Relaxed structures: Fm-3m Al(111) on Fddd TiSi2(111)

7 cells of Al(111) on 2 of TiSi2(111), with [1-21] along [1-10]; the film is strained by −2.4% and −3.9% in the plane and +2.6% along its normal. The learned potential PET-MAD placed the film on the substrate, for up to three pairs of terminations. DFT then relaxed up to 6 Å on each side of the interface, with the rest of the substrate held and the rest of the film rigid, and the same atoms of each slab alone.

The interface (Al42Si32Ti16), relaxed in r2SCAN+rVV10:
90
Lattice="4.7565 0 0 -2.3574 9.4581 0 0 0 40.96" pbc="T T F"
Si 3.594 3.969 6.712
Si 0.037 8.698 6.712
Si 0.135 2.034 7.29
Si 1.334 6.763 7.29
Ti 1.262 4.309 7.635
Ti 2.461 9.039 7.635
Ti 2.436 1.538 8.435
Ti -1.121 6.267 8.435
Si 3.681 3.755 9.046
Si 0.124 8.484 9.046
Si 0.089 0.939 9.777
Si 1.288 5.668 9.777
Si 1.218 3.168 10.049
Si 2.418 7.897 10.049
Si 2.374 0.414 11.023
Si -1.183 5.144 11.023
Ti 3.631 2.582 11.333
Ti 0.074 7.311 11.333
Ti 1.241 4.511 12.24
Ti 2.441 9.24 12.24
Si 1.262 1.989 12.564
Si 2.461 6.718 12.564
Si 3.64 3.903 13.493
Si 0.083 8.632 13.493
Si 3.578 1.402 13.774
Si 0.021 6.131 13.774
Si 1.2 3.315 14.703
Si 2.399 8.044 14.703
Ti 1.22 0.793 15.027
Ti 2.42 5.522 15.027
Ti 3.597 2.722 15.941
Ti 0.02 7.441 15.944
Si 3.614 0.181 16.243
Si 0.061 4.912 16.259
Si 1.27 2.109 17.194
Si 2.41 6.843 17.192
Si 2.372 4.368 17.488
Si -1.208 9.085 17.461
Si 3.607 1.534 18.311
Si -0.026 6.255 18.33
Ti 0.05 3.724 18.728
Ti 1.19 8.461 18.723
Ti 1.279 0.912 19.659
Ti 2.237 5.657 19.766
Si 2.486 3.138 19.868
Si -1.217 7.835 19.874
Si 3.733 0.66 20.625
Si -0.186 5.305 20.654
Al 0.953 7.734 21.395
Al 0.472 2.795 21.517
Al 0.502 0.073 22.533
Al 3.103 4.125 22.497
Al -1.461 6.861 22.464
Al 2.722 1.54 22.652
Al 0.879 5.461 22.843
Al -0.044 1.455 24.875
Al 2.364 8.197 24.927
Al 2.338 0.09 24.961
Al 2.344 2.814 25.027
Al -0.011 4.125 25.034
Al 2.425 5.51 24.99
Al 0.008 6.878 24.997
Al 3.928 0.09 27.382
Al 1.553 1.441 27.382
Al 3.934 2.793 27.382
Al 1.558 4.144 27.382
Al -0.817 5.495 27.382
Al 1.564 6.846 27.382
Al -0.811 8.197 27.382
Al 0.757 0.09 29.738
Al 3.138 1.441 29.738
Al 0.763 2.793 29.738
Al 3.144 4.144 29.738
Al 0.769 5.495 29.738
Al -1.607 6.846 29.738
Al 0.775 8.197 29.738
Al 2.338 0.086 32.097
Al -0.038 1.437 32.097
Al 2.344 2.788 32.097
Al -0.032 4.139 32.097
Al 2.35 5.491 32.097
Al -0.026 6.842 32.097
Al 2.355 8.193 32.097
Al 3.918 0.083 34.469
Al 1.542 1.434 34.469
Al 3.924 2.786 34.469
Al 1.548 4.137 34.469
Al -0.827 5.488 34.469
Al 1.554 6.839 34.469
Al -0.821 8.19 34.469

The strained slab of Fm-3m Al(111) alone (Al42), relaxed in r2SCAN+rVV10:
42
Lattice="4.7565 0 0 -2.3574 9.4581 0 0 0 25.6" pbc="T T F"
Al 0.827 0.147 6.803
Al 3.208 1.498 6.803
Al 0.833 2.85 6.803
Al 3.214 4.201 6.803
Al 0.839 5.552 6.803
Al -1.536 6.903 6.803
Al 0.845 8.254 6.803
Al 2.386 0.119 9.208
Al 0.011 1.47 9.208
Al 2.392 2.822 9.208
Al 0.017 4.173 9.208
Al 2.398 5.524 9.208
Al 0.023 6.875 9.208
Al 2.404 8.226 9.208
Al 3.962 0.112 11.617
Al 1.587 1.463 11.617
Al 3.968 2.814 11.617
Al 1.593 4.165 11.617
Al -0.783 5.516 11.617
Al 1.599 6.868 11.617
Al -0.777 8.219 11.617
Al 0.791 0.112 13.972
Al 3.172 1.463 13.972
Al 0.797 2.814 13.972
Al 3.178 4.165 13.972
Al 0.803 5.516 13.972
Al -1.572 6.868 13.972
Al 0.809 8.219 13.972
Al 2.372 0.108 16.331
Al -0.004 1.459 16.331
Al 2.378 2.81 16.331
Al 0.002 4.161 16.331
Al 2.384 5.512 16.331
Al 0.008 6.863 16.331
Al 2.389 8.214 16.331
Al 3.952 0.105 18.704
Al 1.576 1.456 18.704
Al 3.958 2.807 18.704
Al 1.582 4.158 18.704
Al -0.793 5.51 18.704
Al 1.588 6.861 18.704
Al -0.787 8.212 18.704
